Relaxed structures from a DFT study of gaseous SiMe2Et; name: ethyldimethylsilicon

They can include metastable forms and fragments. An ion may have rearranged or come apart. Learned potentials proposed many of the starting structures.

The neutral form of SiMe2Et (4 C, 11 H and 1 Si atoms, doublet), relaxed in ωB97X-D3(BJ):
16
pbc="F F F"
Si 0.187 0.544 0.596
C 1.702 -0.57 0.592
H 1.485 -1.559 1.026
H 2.526 -0.122 1.169
H 2.057 -0.723 -0.443
C 0.637 2.241 -0.078
H 1.425 2.717 0.525
H -0.235 2.913 -0.091
H 1.011 2.15 -1.113
C -1.603 -1.627 -0.033
C -1.184 -0.214 -0.453
H -1.98 -1.641 1.003
H -2.398 -2.031 -0.681
H -0.754 -2.328 -0.079
H -2.053 0.467 -0.439
H -0.823 -0.218 -1.5

The cation of SiMe2Et (4 C, 11 H and 1 Si atoms, charge +1, singlet), relaxed in ωB97X-D3(BJ):
16
pbc="F F F"
Si 0.06 -0.593 -0.148
C -0.333 -2.364 0.036
H -1.207 -2.545 0.678
H 0.544 -2.872 0.479
H -0.491 -2.827 -0.953
C 1.322 -0.065 -1.352
H 1.867 -0.907 -1.801
H 0.821 0.504 -2.158
H 2.033 0.635 -0.88
C -0.372 2.107 0.702
C -0.819 0.647 0.864
H 0.678 2.245 1.002
H -0.985 2.766 1.333
H -0.478 2.452 -0.338
H -0.747 0.301 1.914
H -1.894 0.515 0.621

The anion of SiMe2Et (4 C, 11 H and 1 Si atoms, charge -1, singlet), relaxed in ωB97X-D3(BJ):
16
pbc="F F F"
Si 0.094 0.563 0.952
C 1.668 -0.517 0.552
H 1.552 -1.556 0.908
H 2.56 -0.103 1.059
H 1.882 -0.55 -0.537
C 0.612 2.149 -0.054
H 1.445 2.677 0.446
H -0.228 2.864 -0.125
H 0.938 1.901 -1.085
C -1.623 -1.595 -0.041
C -1.103 -0.197 -0.388
H -2.145 -1.586 0.932
H -2.323 -2.009 -0.794
H -0.789 -2.313 0.056
H -1.959 0.495 -0.513
H -0.58 -0.225 -1.368
